Relaxed structures from a DFT study of P2 adsorbed on Al-terminated γ-TiAl(110)

They can include metastable forms and reference structures, such as a clean host or a free molecule. Learned potentials proposed many of the starting structures, and made any amorphous part.

A slab (Al48P2Ti36), relaxed in rev-vdW-DF2 with the first 48 atoms held:
86
Lattice="12.1905 0 0 -4.0635 11.2331 0 0 0 22.5" pbc="T T F"
Al 0 1.404 6
Al 4.064 1.404 6
Al 8.127 1.404 6
Al 0 4.212 6
Al 4.064 4.212 6
Al 8.127 4.212 6
Al 0 7.021 6
Al 4.064 7.021 6
Al 8.127 7.021 6
Al 0 9.829 6
Al 4.064 9.829 6
Al 8.127 9.829 6
Ti 2.032 0 7.404
Ti 6.095 0 7.404
Ti 10.159 0 7.404
Ti 2.032 2.808 7.404
Ti 6.095 2.808 7.404
Ti 10.159 2.808 7.404
Ti -2.032 5.617 7.404
Ti 2.032 5.617 7.404
Ti 6.095 5.617 7.404
Ti -2.032 8.425 7.404
Ti 2.032 8.425 7.404
Ti 6.095 8.425 7.404
Al 0 1.404 8.808
Al 4.064 1.404 8.808
Al 8.127 1.404 8.808
Al 0 4.212 8.808
Al 4.064 4.212 8.808
Al 8.127 4.212 8.808
Al 0 7.021 8.808
Al 4.064 7.021 8.808
Al 8.127 7.021 8.808
Al 0 9.829 8.808
Al 4.064 9.829 8.808
Al 8.127 9.829 8.808
Ti 2.032 0 10.212
Ti 6.095 0 10.212
Ti 10.159 0 10.212
Ti 2.032 2.808 10.212
Ti 6.095 2.808 10.212
Ti 10.159 2.808 10.212
Ti -2.032 5.617 10.212
Ti 2.032 5.617 10.212
Ti 6.095 5.617 10.212
Ti -2.032 8.425 10.212
Ti 2.032 8.425 10.212
Ti 6.095 8.425 10.212
Al 0.014 1.404 11.644
Al 4.062 1.407 11.637
Al 8.115 1.407 11.643
Al 0.012 4.209 11.643
Al 4.064 4.21 11.637
Al 8.114 4.213 11.644
Al -0.003 7.009 11.624
Al 4.066 7.026 11.626
Al 8.127 7.02 11.627
Al -0.003 9.824 11.626
Al 4.066 9.84 11.624
Al 8.127 9.83 11.627
Ti 10.158 2.808 12.973
Ti 2.039 5.63 13.047
Ti 6.088 5.641 13.046
Ti -2.019 8.388 13.03
Ti 2.031 8.425 13.016
Ti 6.083 8.462 13.031
Ti -2.024 11.208 13.046
Ti 2.024 11.22 13.046
Ti 10.16 0.058 13.057
Ti 2.032 2.807 13.084
Ti 6.094 2.809 13.083
Ti 10.158 5.559 13.057
Al 0.029 7.026 14.344
Al 4.066 7.041 14.345
Al 8.092 7.041 14.34
Al -0.002 9.809 14.345
Al 4.035 9.824 14.344
Al 8.162 9.808 14.34
Al 4.06 1.391 14.355
Al 4.067 4.226 14.355
Al 0.21 1.367 14.49
Al 7.919 1.374 14.49
Al 0.209 4.243 14.491
Al 7.918 4.25 14.489
P 10.159 1.657 15.329
P 10.159 3.959 15.329

A slab (Al48P2Ti36), relaxed in rev-vdW-DF2 with the first 48 atoms held:
86
Lattice="12.1905 0 0 -4.0635 11.2331 0 0 0 22.5" pbc="T T F"
Al 0 1.404 6
Al 4.064 1.404 6
Al 8.127 1.404 6
Al 0 4.212 6
Al 4.064 4.212 6
Al 8.127 4.212 6
Al 0 7.021 6
Al 4.064 7.021 6
Al 8.127 7.021 6
Al 0 9.829 6
Al 4.064 9.829 6
Al 8.127 9.829 6
Ti 2.032 0 7.404
Ti 6.095 0 7.404
Ti 10.159 0 7.404
Ti 2.032 2.808 7.404
Ti 6.095 2.808 7.404
Ti 10.159 2.808 7.404
Ti -2.032 5.617 7.404
Ti 2.032 5.617 7.404
Ti 6.095 5.617 7.404
Ti -2.032 8.425 7.404
Ti 2.032 8.425 7.404
Ti 6.095 8.425 7.404
Al 0 1.404 8.808
Al 4.064 1.404 8.808
Al 8.127 1.404 8.808
Al 0 4.212 8.808
Al 4.064 4.212 8.808
Al 8.127 4.212 8.808
Al 0 7.021 8.808
Al 4.064 7.021 8.808
Al 8.127 7.021 8.808
Al 0 9.829 8.808
Al 4.064 9.829 8.808
Al 8.127 9.829 8.808
Ti 2.032 0 10.212
Ti 6.095 0 10.212
Ti 10.159 0 10.212
Ti 2.032 2.808 10.212
Ti 6.095 2.808 10.212
Ti 10.159 2.808 10.212
Ti -2.032 5.617 10.212
Ti 2.032 5.617 10.212
Ti 6.095 5.617 10.212
Ti -2.032 8.425 10.212
Ti 2.032 8.425 10.212
Ti 6.095 8.425 10.212
Al 8.127 1.395 11.61
Al 4.06 4.182 11.648
Al 8.129 4.231 11.604
Al 0.006 7.017 11.633
Al 4.063 7.003 11.618
Al 8.127 7.039 11.625
Al 0.005 9.839 11.631
Al 4.058 9.821 11.614
Al 8.126 9.836 11.628
Al -0.006 1.416 11.676
Al 4.062 1.419 11.684
Al 0.009 4.198 11.651
Ti 6.121 0 13.05
Ti 6.186 2.821 13.042
Ti 10.086 2.829 12.967
Ti 2.07 5.592 13.027
Ti 6.112 5.615 13.015
Ti 10.124 5.652 13.034
Ti -2.009 8.449 13.036
Ti 2.062 8.414 13.018
Ti 6.051 8.406 13.016
Ti 6.071 11.197 13.021
Ti 2.017 0.015 13.072
Ti 1.966 2.783 13.259
Al 4.145 4.222 14.345
Al 8.122 7.044 14.345
Al 0.012 7.051 14.34
Al 0.062 9.831 14.336
Al 4.062 9.813 14.348
Al 8.076 9.78 14.336
Al 8.168 1.396 14.361
Al 8.15 4.238 14.357
Al -0.093 4.349 14.364
Al 4.068 6.997 14.357
Al 4.342 1.455 14.488
Al -0.419 1.257 14.611
P 2.105 1.149 15.297
P 0.774 2.779 15.955
